Relaxed structures: amorphous Ca0.6Si0.4O1.02N0.25 on 4H-SiC

The learned potential PET-MAD made the insulator by melting and quenching. DFT then relaxed each cell, the stacks only partly.

A cell of the glass alone (Ca30N12O52Si20), relaxed in r2SCAN:
114
Lattice="11.7163 -0.1265 0.1163 -0.1265 11.7859 -0.0907 0.1163 -0.0907 11.8597" pbc="T T T"
Ca 2.296 0.539 0.06
Si 10.743 11.044 0.128
Si 0.091 6.39 0.249
Si 9.298 4.627 0.366
O 9.174 3.016 0.551
Ca 6.952 6.985 0.626
O 4.175 2.064 0.688
Ca 11.427 2.563 0.794
N 4.723 6.432 0.938
N 10.87 4.975 0.966
O 7.526 0.876 1.1
Si 3.6 9.795 1.246
O 8.886 8.116 1.34
Ca 5.556 0.194 1.411
O 8.181 5.268 1.361
Ca 7.109 3.194 1.617
O 2.451 8.71 1.556
O 1.015 1.212 1.759
O 0.788 6.55 1.835
O 5.088 9.667 1.842
O 10.555 11.119 1.793
O 3.084 11.256 1.975
Ca 0.114 8.976 2.154
Ca 2.787 2.866 2.53
Si 11.668 5.067 2.51
O 0.813 3.864 2.596
Ca 3.333 6.798 2.628
Si 0.045 0.353 2.73
Ca 8.672 0.305 2.889
Ca 9.085 6.836 3.318
N 0.747 10.946 3.513
Si 2.368 11.432 3.486
O 6.205 0.342 3.575
O 10.738 1.212 3.621
O 10.713 5.189 3.786
O 2.677 1.203 4.016
N 6.998 3.096 3.952
O 3.363 4.61 4.043
O 10.685 8.175 3.964
Ca 5.522 9.929 4.083
Si 6.48 1.626 4.547
O 8.574 10.598 4.486
O 1.816 6.684 4.646
O 4.516 7.802 4.617
O 3.282 10.561 4.552
Ca 11.415 3.067 4.705
Ca 5.317 4.154 5.181
Ca 10.691 10.041 5.19
Si 2.507 5.332 5.267
Ca 11.369 6.7 5.538
O 7.728 1.119 5.589
O 5.261 1.845 5.62
Ca 2.535 8.685 5.56
O 9.092 6.276 5.691
Si 8.024 11.295 5.842
O 1.338 4.33 5.862
N 6.426 6.196 5.893
Ca 3.55 0.667 5.999
Si 4.947 6.972 5.966
Ca 8.195 3.684 6.108
N 6.506 10.588 6.236
O 0.444 8.962 6.283
N 3.687 5.862 6.477
O 10.15 2.542 6.661
Si 7.857 6.632 6.651
O 5.06 8.283 7.107
N 9.201 11.474 7.059
O 7.72 8.249 7.193
Si 6.398 9.31 7.263
O 6.33 3.469 7.604
Ca 6.457 1.204 7.675
Si 9.828 1.251 7.723
O 2.841 2.058 7.732
Ca 0.771 3.085 7.79
O 0.211 6.866 7.818
Si 0.438 8.52 7.869
O 4.432 0.029 8.089
O 8.145 5.892 8.097
Ca 4.25 3.971 8.288
O 11.288 1.09 8.444
Ca 2.454 6.602 8.489
N 1.891 8.926 8.649
O 10.811 9.009 8.672
O 8.612 1.77 8.766
Si 3.438 1.053 8.864
O 6.37 9.632 8.867
O 2.026 4.436 9.086
Ca 8.809 9.79 9.055
Ca 3.983 9.867 9.219
Ca 0.226 11.164 9.244
Ca 10.084 6.575 9.341
Ca 6.551 7.29 9.257
Ca 7.561 4.053 9.504
O 2.39 0.204 9.698
O 4.41 1.954 9.838
O 4.141 6.93 10.024
O 6.299 5.662 10.61
O 8.532 7.798 10.558
Si 2.233 4.327 10.697
O 9.391 4.891 10.656
N 3.963 4.317 10.914
Ca 8.714 1.2 11.121
Ca 1.787 8.612 11.063
Si 4.797 2.813 11.231
O 6.401 2.894 11.202
O 1.502 5.797 11.191
Si 4.75 5.891 11.213
N 9.679 10.022 11.283
O 10.94 0.646 11.424
O 1.631 3.021 11.37
O 3.681 10.137 11.525
N 11.209 7.542 11.604
O 0.666 10.509 11.634
Si 9.607 8.369 11.726

A cell of the glass alone (Ca30N12O52Si20), relaxed in r2SCAN:
114
Lattice="11.6686 -0.1401 -0.0423 -0.1401 12.0398 -0.409 -0.0423 -0.409 11.8524" pbc="T T T"
Ca 8.925 5.156 -0.151
O 8.026 7.159 -0.115
Si 6.513 7.771 0.072
O 11.14 5.954 0.219
Ca 11.147 11.02 0.238
Ca 0.019 2.232 0.344
O 1.153 4.087 0.341
O 2.043 1.309 0.354
O 3.229 8.822 0.425
Si 1.74 9.452 0.432
O 0.508 8.319 0.495
N 6.754 9.444 0.54
O 9.468 9.708 0.923
O 4.984 0.205 1
Si 5.425 1.762 1.21
Si 0.608 5.272 1.234
O 5.732 6.932 1.246
O 9.515 3.386 1.327
Ca 4.747 10.239 1.614
Ca 8.896 1.148 1.7
Si 7.997 9.803 1.692
N 1.445 10.457 1.731
O 4.191 2.609 1.88
O 1.744 6.161 1.875
Ca 10.223 7.747 2.007
O 11.255 0.782 2.109
O 6.766 1.992 2.073
O 8.975 5.807 2.195
Ca 3.687 7.216 2.194
Ca 2.705 0.704 2.357
O 7.725 11.255 2.395
O 11.372 4.705 2.521
Si 9.696 4.399 2.609
Ca 7.045 6.697 3.049
O 8.15 8.715 2.957
Si 0.871 10.037 3.273
O 3.91 11.481 3.364
O 4.616 8.984 3.509
Si 11.44 0.639 3.697
N 0.021 8.571 3.765
Ca 4.432 3.811 3.857
O 3.738 5.852 3.922
N -0.122 11.27 3.863
Ca 1.559 5.38 4.048
N 9.19 3.933 4.13
O 1.176 1.646 4.156
Ca 7.513 2.14 4.262
Si 3.795 10.17 4.325
N 10.116 1.401 4.472
Ca 6.786 10.546 4.501
N 2.134 9.754 4.575
Ca 10.013 9.773 5.015
Si 10.229 3.078 5.106
O 6.367 6.095 5.197
Si 1.02 8.508 5.174
O 6.139 3.422 5.279
O 2.745 3.465 5.258
Si 1.376 2.66 5.481
N 0.099 3.787 5.563
O 1.563 7.039 5.591
O 4.645 10.428 5.682
O 7.912 0.465 5.889
Si 9.524 0.779 6.012
Ca 3.969 6.769 6.029
O 7.998 9.515 6.028
Ca 0.866 11.557 5.974
Si 6.224 4.77 6.192
Ca 7.707 7.406 6.444
O 0.271 9.203 6.482
O 9.526 2.466 6.57
N 10.463 -0.271 6.843
O 1.559 1.736 6.834
O 4.74 4.847 6.945
Ca 0.202 5.782 7.064
O 9.74 6.176 7.301
N 7.339 4.83 7.439
Ca 3.464 3.007 7.728
O 5.572 7.796 7.686
Ca 5.205 10.314 7.759
Ca 8.457 10.961 7.761
Ca 11.381 2.064 8.199
Ca 7.939 2.617 8.316
Si 8.603 5.555 8.273
O 2.491 6.524 8.284
O 0.993 4.322 8.635
O 7.892 7.038 8.829
Ca -0.041 9.203 8.803
O 5.786 2.825 8.996
Ca 5.465 5.096 9.103
Si 6.448 7.893 9.054
O 9.349 1.027 9.179
O 7 9.433 9.159
Si 2.091 5.316 9.302
O 6.158 0.213 9.428
O 8.99 4.507 9.45
O 3.939 10.144 9.509
N 9.994 10.384 9.482
O 3.694 1.421 9.593
Si 5.306 1.53 9.84
O 3.364 4.428 9.774
O 0.165 0.745 9.965
O 10.85 7.334 10.018
Ca 3.402 8.06 9.979
Si 10.273 0.015 10.104
N 5.635 7.276 10.394
Ca 2.419 -0.303 10.466
O 1.533 6.227 10.602
Ca 8.879 8.593 10.555
Ca 5.826 10.666 10.705
O 1.336 9.708 10.813
Si 0.136 6.841 11.152
O 5.5 1.93 11.474
Ca 3.09 2.786 11.615
O 9.885 0.304 11.679

A cell of the glass alone (Ca30N12O52Si20), relaxed in r2SCAN:
114
Lattice="11.8731 -0.1489 -0.123 -0.1489 11.9285 0.1135 -0.123 0.1135 11.5726" pbc="T T T"
O 4.389 7.46 0.117
Si 0.31 9.954 0.12
O 1.667 1.948 0.242
N 6.133 9.67 0.275
O 10.109 1.22 0.39
O 1.917 10.377 0.357
O -0.034 8.402 0.45
O 6.95 0.282 0.63
O 1.693 4.552 0.555
Si 5.745 8.055 0.69
Ca 4.004 5.246 0.787
O 11.204 10.702 0.892
N 4.189 11.527 1.133
Si 2.041 3.137 1.325
Si 5.774 11.002 1.327
Ca 0.771 6.492 1.374
Ca 7.889 3.966 1.622
O 3.619 3.249 1.659
Ca 0.087 0.927 1.784
Ca 10.095 8.696 1.79
Si 2.828 10.767 1.772
Ca 5.265 1.779 1.867
Ca 8.652 0.357 2.282
N 5.889 5.156 2.297
O 5.99 7.917 2.278
O 3.096 9.37 2.54
O 10.81 6.337 2.595
O 8.243 6.67 2.575
O 7.34 2.192 2.746
O 1.209 2.832 2.683
O 1.85 11.681 2.686
Si 6.623 6.471 2.949
O 6.217 10.881 2.895
O 2.138 6.203 3.161
O 10.371 1.577 3.288
N 9.139 10.172 3.36
O 9.258 4.418 3.542
Si 9.509 6.033 3.491
Ca 3.992 7.623 3.554
O 4.416 1.76 3.908
Ca 11.631 3.785 3.867
Ca 4.579 3.98 3.938
O 11.518 8.908 3.923
Ca 7.311 9.233 4.205
Ca 2.309 1.33 4.34
Ca 1.695 10.008 4.295
Si 10.451 10.052 4.338
O 6.368 6.958 4.484
Ca 8.35 2.652 4.64
O 11.394 11.417 4.597
Ca 5.336 0.102 4.812
Si 10.771 0.962 4.755
Si 2.082 6.257 4.828
O 9.363 6.641 4.98
O 2.368 7.883 5.141
O 3.498 5.543 5.228
O 9.344 0.749 5.509
N 0.015 2.144 5.524
N 0.706 5.61 5.59
O 5.789 3.868 5.84
N 3.194 11.215 5.799
Ca 11.341 7.505 5.855
O 10.192 9.621 5.978
Ca 7.461 5.667 6.059
O 2.465 2.607 6.352
N 7.431 9.79 6.773
Si 0.905 2.372 6.937
Ca 3.173 9.201 6.899
O 6.172 1.33 6.951
Si 6.473 2.987 7.046
N 8.11 3.396 7.065
Ca 3.593 4.344 7.1
Si 9.118 9.931 7.156
Si 0.528 5.29 7.269
Ca 3.334 0.801 7.453
Ca 8.686 1.124 7.641
N 0.336 3.71 7.829
O 11.145 6.002 7.792
O 6.803 7.054 7.764
O 1.089 1.046 7.909
Si 7.445 8.5 7.917
N 1.086 8.601 7.876
Ca 0.228 10.876 7.937
O 1.951 5.837 8.034
O 9.116 8.493 8.108
O 9.721 11.075 8.095
O 5.53 3.55 8.323
Ca 9.952 4.041 8.412
Ca 5.856 11.287 8.487
Si 1.987 7.39 8.681
O 3.62 7.779 8.684
O 3.742 11.141 9.199
O 3.229 2.828 9.317
O 6.79 9.177 9.317
O 9.912 1.825 9.39
Ca 5.386 6.672 9.545
Ca 11.276 7.883 9.453
O 7.491 0.39 9.68
Si 4.745 3.264 9.77
Ca 1.101 3.579 10.085
O -0.128 10.338 10.122
O 1.515 7.303 10.233
O 4.74 4.757 10.413
Ca 3.168 9.298 10.444
Ca 9.783 11.489 10.453
Ca 3.225 0.804 10.698
N 5.348 2 10.696
Si 6.881 1.369 10.824
O 10.296 3.926 10.824
Si 9.632 2.464 10.861
Si 7.308 9.147 10.895
O 7.953 2.621 11.128
O 8.799 9.513 11.2
O 6.87 7.558 11.315

A cell of the glass alone (Ca30N12O52Si20), relaxed in r2SCAN:
114
Lattice="11.1702 -0.069 0.3448 -0.069 12.0204 0.0372 0.3448 0.0372 11.9124" pbc="T T T"
N 1.928 3.62 0.408
O 9.326 0.088 0.762
Si 1.638 2.011 0.779
Ca 7.012 4.951 0.917
O 7.178 7.668 0.956
O 4.538 7.751 1.06
O 3.087 1.402 1.262
N 9.953 4.721 1.315
O 1.995 10.95 1.323
O 6.519 2.613 1.455
Ca 1.202 5.471 1.53
O 10.459 9.743 1.726
Ca 4.303 3.193 1.756
O 4.957 5.264 1.79
Ca 6.629 0.334 1.881
O 4.822 10.684 1.901
O 0.552 1.682 2.021
Ca 2.668 9.093 2.146
Si 4.374 6.654 2.301
N 9.738 7.303 2.431
Si 9.417 5.669 2.609
O 2.795 6.757 2.634
Ca 10.041 11.713 2.943
O 7.847 5.328 3.05
Si 10.444 8.733 3.005
Ca 2.456 0.229 3.06
Ca 7.396 8.093 3.179
O 0.745 8.702 3.399
O 8.201 0.618 3.517
Ca 7.805 2.782 3.498
Si 4.817 10.752 3.523
O 1.905 4.242 3.615
O 5.241 7.113 3.615
O 4.993 0.335 3.799
O 10.318 5.113 3.95
Ca 0.102 2.892 3.998
O 4.444 3.422 4.082
N 9.316 9.516 4.091
O 3.392 10.167 4.098
O 6.065 9.896 4.156
Ca 1.535 6.51 4.56
Si 2.974 3.684 4.689
Ca 5.924 5.172 4.695
O 0.634 0.369 4.831
O 2.43 2.138 5.105
Ca 7.659 11.193 5.16
O 9.304 2.918 5.398
Si 10.005 5.616 5.521
O 10.33 7.221 5.477
Ca 4.827 8.367 5.481
Si 9.478 8.643 5.521
O 6.777 3.24 5.635
Ca 1.249 9.939 5.576
Ca 5.018 1.636 5.655
O 2.565 7.945 5.832
O 7.902 8.105 5.824
Si 1.546 1.016 6.028
O 3.035 4.602 6.009
N 8.413 5.423 6.089
Si 8.2 3.673 6.331
O 11.245 4.984 6.306
O 2.455 11.906 6.649
O 10.175 9.504 6.666
O 5.834 11.741 6.681
N 5.864 6.422 6.829
Si 7.497 6.765 6.808
O 0.794 1.879 7.208
O 8.363 11.72 7.432
Ca 1.327 4.235 7.529
Si 2.666 7.94 7.462
O 4.28 2.328 7.711
O 4.112 8.694 7.732
O 8.447 3.415 7.891
Ca 4.324 4.847 7.988
N 1.442 8.956 8.045
Ca 4.006 10.943 8.028
Si 6.828 11.796 7.974
Ca 9.605 1.53 8.108
O 2.512 6.455 8.112
O 8.033 7.289 8.276
Ca 8.927 9.54 8.468
O 6.655 1.259 8.636
Ca 5.853 8.007 8.948
Si 5.274 2.159 8.974
N 6.47 10.464 8.97
Ca 2.39 1.454 9.312
Ca 7.718 5.107 9.384
Si 1.54 9.826 9.44
O 5.854 3.6 9.462
O 2.543 3.863 9.462
Ca 0.828 7.04 9.666
N 2.467 11.093 9.868
O 4.528 1.319 10.139
O 9.367 0.985 10.308
O 0.542 9.174 10.534
Si 7 10.461 10.605
N 8.738 10.177 10.711
O 11.392 4.171 10.78
O 6.224 6.648 10.819
Si 1.891 4.411 10.854
O 10.015 6.455 10.919
Ca 7.232 2.233 10.956
N 8.689 4.003 11.12
O 1.995 5.996 11.205
O 6.026 9.229 11.166
Si 8.776 11.789 11.341
O 1.315 1.347 11.361
Si 10.025 4.936 11.52
N 7.025 11.907 11.531
Ca 0.743 11.136 11.819
Ca 4.081 11.672 11.873
Ca 10.392 2.26 12.011
Si 6.196 7.793 11.964
Ca 9.676 8.386 12.107

A cell of the glass alone (Ca30N12O52Si20), relaxed in r2SCAN:
114
Lattice="12.2884 -0.3195 0.0543 -0.3195 11.7971 -0.0405 0.0543 -0.0405 11.1716" pbc="T T T"
O 2.606 1.23 0.103
O 1.4 4.113 0.218
N 11.359 5.307 0.296
O 4.845 10.54 0.305
O 0.025 11.617 0.333
Si 3.383 9.766 0.493
Ca -0.054 9.358 0.859
Si 1.806 0.18 1.037
O 6.621 1.528 1.012
Si 10.081 2.467 0.952
Si 5.684 9.11 1.008
Si 0.069 4.584 1.117
Ca 2.771 6.058 1.061
O 4.332 4.197 1.245
O 4.074 8.504 1.312
N 2.191 10.468 1.345
O 9.399 0.981 1.442
O 8.656 3.216 1.52
Ca 8.578 10.543 1.589
Ca 2.432 2.844 1.799
N 11.472 2.873 1.783
Si 7.898 1.74 1.953
N 6.516 9.743 2.281
O 10.674 10.223 2.429
O 1.599 0.86 2.521
O 0.837 5.191 2.474
Ca 5.648 0.025 2.594
Ca 11.668 0.548 2.7
Si 4.673 4.381 2.832
Ca 8.34 4.839 3.122
O 4.043 5.924 3.149
O 0.124 8.788 3.14
O 6.201 4.346 3.278
N 7.613 1.188 3.508
O 3.759 3.302 3.627
Si 11.191 9.405 3.744
Ca 2.157 10.071 3.704
O 10.315 5.913 3.967
Ca 6.199 8.239 4
Ca 11.168 3.46 4.122
O 9.782 8.587 4.083
O 10.379 1.3 4.246
Ca 0.358 6.725 4.153
O 7.868 6.772 4.253
O 3.122 8.14 4.32
Si 3.586 6.615 4.591
Si 9.409 7.087 4.623
Si 8.841 1.645 4.683
O 4.11 11.424 4.707
N 8.774 3.331 4.993
N 11.598 10.293 5.13
O 2.403 5.757 5.294
Ca 2.546 3.37 5.518
Ca 6.453 3.61 5.462
O 4.888 6.765 5.567
O 0.333 2.66 5.662
O 7.004 9.431 5.668
Ca 9.09 10.17 5.934
O 8.616 0.597 5.959
O 11.825 4.78 6.008
Ca 6.217 11.496 6.015
O 0.326 8.207 6.079
O 9.553 7.15 6.238
Si 0.38 9.842 6.22
N 1.943 10.557 6.17
Si 3.328 11.498 6.155
Ca 9.511 4.831 6.562
O 3.493 1.28 6.741
O 4.433 3.671 6.674
Ca 3.875 8.643 6.707
Ca 11.79 0.482 6.778
Si 12.212 3.425 6.88
Ca 7.327 7.598 6.969
O 6.161 1.782 7.054
O 7.072 5.159 7.169
Ca 1.078 6.311 7.2
O 4.327 10.834 7.302
Si 4.677 2.271 7.482
Ca 4.711 5.671 7.622
O 10.835 3.03 7.663
O 1.283 4.043 7.674
O -0.195 10.168 7.728
Ca 8.417 1.617 8.023
Ca 10.851 7.914 8.005
O 2.557 7.565 8.192
O 8.823 9.096 8.209
O 10.065 -0.192 8.257
N 5.475 7.891 8.345
O 0.741 1.111 8.648
O 7.247 11.259 8.588
Ca 1.626 11.128 8.677
Si 7.443 5.059 8.792
O 8.787 6.033 8.916
O 11.82 6.056 8.898
Si 8.683 10.575 8.925
O 4.359 2.479 9.045
O 7.939 3.551 9.16
Ca 5.469 10.085 9.199
Ca 2.013 2.738 9.528
Ca 10.314 4.298 9.594
N 6.117 5.489 9.742
Si 2.612 7.735 9.786
Si 5.565 7.119 9.851
Ca 11.334 0.345 10.056
O 3.059 9.364 10.067
O 3.904 6.828 10.317
Ca 8.694 7.881 10.313
O 10.266 2.288 10.541
Si 12.004 6.516 10.484
O 9.021 10.336 10.505
O 10.986 7.849 10.562
Ca 5.812 3.25 10.738
N 1.308 7.416 10.789
N 6.403 8.138 10.965

A cell of the glass alone (Ca30N12O52Si20), relaxed in r2SCAN:
114
Lattice="12.1223 -0.0414 -0.0266 -0.0414 11.4914 -0.0967 -0.0266 -0.0967 12.0515" pbc="T T T"
Ca 7.212 5.796 0.125
O 5.985 1 0.182
O 3.356 2.708 0.255
O 8.949 7.597 0.312
N 9.899 0.046 0.373
O 5.862 7.519 0.465
O 11.618 8.309 0.609
Ca 8.758 2.05 0.688
Ca 3.751 6.493 0.793
Si 4.93 11.348 0.82
O 1.001 3.691 1.054
O 1.615 10.37 1.228
O 1.559 6.852 1.293
N 5.776 10.03 1.382
Ca 8.215 10.273 1.403
Ca 10.926 4.644 1.496
O 8.468 4.68 1.685
Ca 11.356 10.53 1.747
Si 5.742 8.433 1.818
O 5.808 4.826 1.887
Si 0.299 7.602 1.915
O 0.418 1.343 2.077
Ca 4.543 2.838 2.108
O 4.397 0.607 2.269
Si 0.92 2.826 2.485
O 11.271 6.608 2.589
Ca 9.014 7.222 2.638
O 4.417 7.822 2.595
Si 7.185 4.368 2.65
O 6.917 2.735 2.942
O 6.975 8.245 2.925
O 9.735 9.43 2.9
Ca 2.3 0.334 2.981
O 9.424 2.154 2.954
O 0.679 8.658 3.095
O 7.573 0.146 3.282
O 2.345 2.762 3.276
O 11.999 3.649 3.356
Si 8.063 1.643 3.649
O 7.418 5.181 4.01
Ca 2.794 8.576 4.015
Ca 5.251 10.776 4.001
Ca 5.73 6.701 4.306
Ca 8.275 9.668 4.491
Ca 11.534 7.719 4.617
O 2.99 10.718 4.628
Ca 10.279 3.167 4.85
O 9.35 7.603 4.939
Ca 1.338 4.069 5.197
N 8.2 1.941 5.325
O 4.762 8.456 5.347
O 4.911 4.758 5.439
O 6.773 10.973 5.773
O 0.371 6.156 5.881
Ca 7.096 4.051 5.963
O 9.213 5.119 6.077
Si 8.876 6.713 6.198
O 7.246 7.081 6.262
Si 7.417 0.909 6.41
N 2.331 7.921 6.396
O 11.831 3.256 6.463
O 6.015 1.811 6.811
Si 4.184 5.027 6.844
Si 3.989 8.158 6.764
Ca 2.329 10.549 6.831
Si 1.589 6.502 6.976
N 2.524 5.046 7.06
Ca 11.071 5.178 7.424
N 4.735 6.644 7.423
O 9.728 7.222 7.52
Si 6.388 7.043 7.744
O 4.142 9.477 7.72
O 8.207 0.547 7.776
O 4.742 3.804 7.945
O 0.298 10.227 8.01
Ca 6.232 10.365 8.057
O 7.145 5.625 8.179
Si 5.731 2.482 8.282
O 1.778 0.824 8.446
O 0.782 6.642 8.435
Ca 0.606 2.792 8.5
Ca 11.508 8.325 8.474
O 7.21 3.223 8.561
N 6.691 8.236 8.826
Ca 9.321 2.13 8.957
Si 0.588 -0.074 9.185
O 10.87 3.937 9.263
O 11.341 0.806 9.376
N 5.388 1.393 9.483
Si 7.204 4.608 9.48
Ca 8.575 7.239 9.549
Ca 3.926 5.631 9.659
Ca 3.215 1.221 10.324
N 8.588 4.92 10.325
O 6.76 10.688 10.303
Ca 9.255 10.793 10.337
O 5.922 4.871 10.414
O 10.305 8.499 10.363
Si 6.514 0.786 10.64
O 7.972 1.507 10.632
O 1.341 2.656 10.647
N 1.099 10.966 10.639
Si 10.223 4.55 10.656
Ca 5.138 8.861 10.736
O 3.394 7.427 10.836
Ca 1.224 6.76 10.991
O 2.51 4.935 11.331
N 10.99 5.948 11.309
N 3.757 10.86 11.641
Ca 11.749 1.323 11.736
O 10.35 3.281 11.724
Si 10.411 7.508 11.701
Si 2.063 3.475 11.835
Si 2.142 10.541 11.829
